Relaxed surfaces of HfGe2 (Cmcm)

Miller indices refer to the conventional cell with roughly a = 3.8 Å, b = 14.9 Å, c = 3.7 Å. A slab's termination, or an adsorbate's site, needn't be the most stable one. Unless it was free, the lattice is the bulk crystal's, which may come from another functional.

A (021) slab with H added as an adsorbate (Ge24HHf12), relaxed in RPBE with the first 24 atoms held:
37
Lattice="7.7332 0 0 1.9333 8.4547 0 0 0 24.3536" pbc="T T F"
Ge 3.867 5.868 6.307
Ge 7.734 5.868 6.307
Ge 3.866 1.998 6.507
Ge 7.733 1.998 6.507
Hf 1.933 7.685 7.445
Hf 5.8 7.685 7.445
Hf 1.933 4.126 7.672
Hf 5.8 4.126 7.672
Ge 1.933 1.274 8.169
Ge 5.799 1.274 8.169
Ge 3.866 6.164 8.813
Ge 7.733 6.164 8.813
Ge 3.867 3.689 9.62
Ge 7.733 3.689 9.62
Ge 3.867 0.327 10.083
Ge 7.733 0.327 10.083
Hf 1.933 5.991 10.803
Hf 5.799 5.991 10.803
Hf 1.934 2.289 11.051
Hf 5.8 2.289 11.051
Ge 3.866 7.953 11.77
Ge 7.733 7.953 11.77
Ge 3.866 4.592 12.233
Ge 7.733 4.592 12.233
Ge 3.864 2.127 13.046
Ge 7.731 2.111 13.039
Ge 1.907 7.034 13.635
Ge 5.818 7.037 13.635
Hf 1.903 4.167 14.203
Hf 5.824 4.165 14.2
Hf 1.931 0.604 14.387
Hf 5.8 0.61 14.396
Ge 3.867 6.125 15.182
Ge 7.735 6.29 15.327
Ge 3.863 2.408 15.564
Ge 7.74 2.418 15.556
H 3.86 7.571 16.028

A (021) slab with H added as an adsorbate (Ge24HHf12), relaxed in RPBE with the first 24 atoms held:
37
Lattice="7.7332 0 0 1.9333 8.4547 0 0 0 24.3536" pbc="T T F"
Ge 3.867 5.868 6.307
Ge 7.734 5.868 6.307
Ge 3.866 1.998 6.507
Ge 7.733 1.998 6.507
Hf 1.933 7.685 7.445
Hf 5.8 7.685 7.445
Hf 1.933 4.126 7.672
Hf 5.8 4.126 7.672
Ge 1.933 1.274 8.169
Ge 5.799 1.274 8.169
Ge 3.866 6.164 8.813
Ge 7.733 6.164 8.813
Ge 3.867 3.689 9.62
Ge 7.733 3.689 9.62
Ge 3.867 0.327 10.083
Ge 7.733 0.327 10.083
Hf 1.933 5.991 10.803
Hf 5.799 5.991 10.803
Hf 1.934 2.289 11.051
Hf 5.8 2.289 11.051
Ge 3.866 7.953 11.77
Ge 7.733 7.953 11.77
Ge 3.866 4.592 12.233
Ge 7.733 4.592 12.233
Ge 7.732 2.092 13.044
Ge 3.864 2.161 13.095
Ge 1.937 7.008 13.715
Ge 5.791 6.997 13.651
Hf 1.865 4.173 14.179
Hf 5.862 4.166 14.172
Hf 1.974 0.589 14.378
Hf 5.759 0.596 14.387
Ge 7.714 6.307 15.336
Ge 3.89 6.276 15.357
H 3.859 0.927 15.566
Ge 7.734 2.374 15.553
Ge 3.866 2.764 15.69

A (021) slab with H added as an adsorbate (Ge24HHf12), relaxed in RPBE with the first 24 atoms held:
37
Lattice="7.7332 0 0 1.9333 8.4547 0 0 0 24.3536" pbc="T T F"
Ge 3.867 5.868 6.307
Ge 7.734 5.868 6.307
Ge 3.866 1.998 6.507
Ge 7.733 1.998 6.507
Hf 1.933 7.685 7.445
Hf 5.8 7.685 7.445
Hf 1.933 4.126 7.672
Hf 5.8 4.126 7.672
Ge 1.933 1.274 8.169
Ge 5.799 1.274 8.169
Ge 3.866 6.164 8.813
Ge 7.733 6.164 8.813
Ge 3.867 3.689 9.62
Ge 7.733 3.689 9.62
Ge 3.867 0.327 10.083
Ge 7.733 0.327 10.083
Hf 1.933 5.991 10.803
Hf 5.799 5.991 10.803
Hf 1.934 2.289 11.051
Hf 5.8 2.289 11.051
Ge 3.866 7.953 11.77
Ge 7.733 7.953 11.77
Ge 3.866 4.592 12.233
Ge 7.733 4.592 12.233
Ge 7.722 2.132 13.045
Ge 3.87 2.118 13.055
Ge 5.765 7.079 13.528
Ge 1.934 7.042 13.645
Hf 1.931 4.193 14.23
Hf 5.786 4.2 14.205
Hf 1.921 0.634 14.426
Hf 5.806 0.595 14.42
Ge 3.974 6.323 15.299
Ge 7.624 6.213 15.407
Ge 3.873 2.42 15.568
Ge 7.701 2.431 15.554
H 1.415 5.318 15.831
